Relaxed crystal structures

Co7O2(AsO6)(AsO4) (Imma), relaxed in r2SCAN+U:
{"group": "Imma", "cell": {"a": 5.841, "b": 18.123, "c": 8.5}, "sites": [["Co", "4c", 0.25, 0.25, 0.25], ["Co", "8g", 0.25, 0.0888, 0.25], ["Co", "8h", 0, 0.0718, 0.6284], ["Co", "8h", 0, 0.1643, 0.9784], ["As", "4a", 0, 0, 0], ["As", "4e", 0, 0.25, 0.621], ["O", "8h", 0, 0.0084, 0.2167], ["O", "8h", 0, 0.1692, 0.2189], ["O", "8h", 0, 0.1726, 0.7331], ["O", "8i", 0.2412, 0.25, 0.5085], ["O", "16j", 0.2182, 0.074, 0.9958]]}

MgCoO2 (P21/m), relaxed in r2SCAN+U:
{"group": "P2_1/m", "cell": {"a": 7.312, "b": 2.997, "c": 7.345, "beta": 109.43}, "sites": [["Mg", "2e", 0.0616, 0.25, 0.1891], ["Mg", "2e", 0.8117, 0.25, 0.4344], ["Co", "2e", 0.3124, 0.25, 0.94], ["Co", "2e", 0.5637, 0.25, 0.6857], ["O", "2e", 0.0603, 0.25, 0.685], ["O", "2e", 0.3072, 0.25, 0.439], ["O", "2e", 0.5646, 0.25, 0.1895], ["O", "2e", 0.8178, 0.25, 0.936]]}

CsCo3O6 (C2/m), relaxed in r2SCAN+U:
{"group": "C2/m", "cell": {"a": 4.864, "b": 8.448, "c": 7.278, "beta": 104.33}, "sites": [["Cs", "2a", 0, 0, 0], ["Co", "2d", 0, 0.5, 0.5], ["Co", "4h", 0, 0.1669, 0.5], ["O", "4i", 0.2134, 0, 0.635], ["O", "8j", 0.2181, 0.3315, 0.6354]]}

Co2As2O5 (C2/c), relaxed in r2SCAN+U:
{"group": "C2/c", "cell": {"a": 13.581, "b": 6.988, "c": 5.166, "beta": 103.49}, "sites": [["Co", "8f", 0.2205, 0.1496, 0.24], ["As", "8f", 0.0701, 0.2036, 0.569], ["O", "4e", 0, 0.6459, 0.25], ["O", "8f", 0.1559, 0.3495, 0.4524], ["O", "8f", 0.1731, 0.1157, 0.843]]}
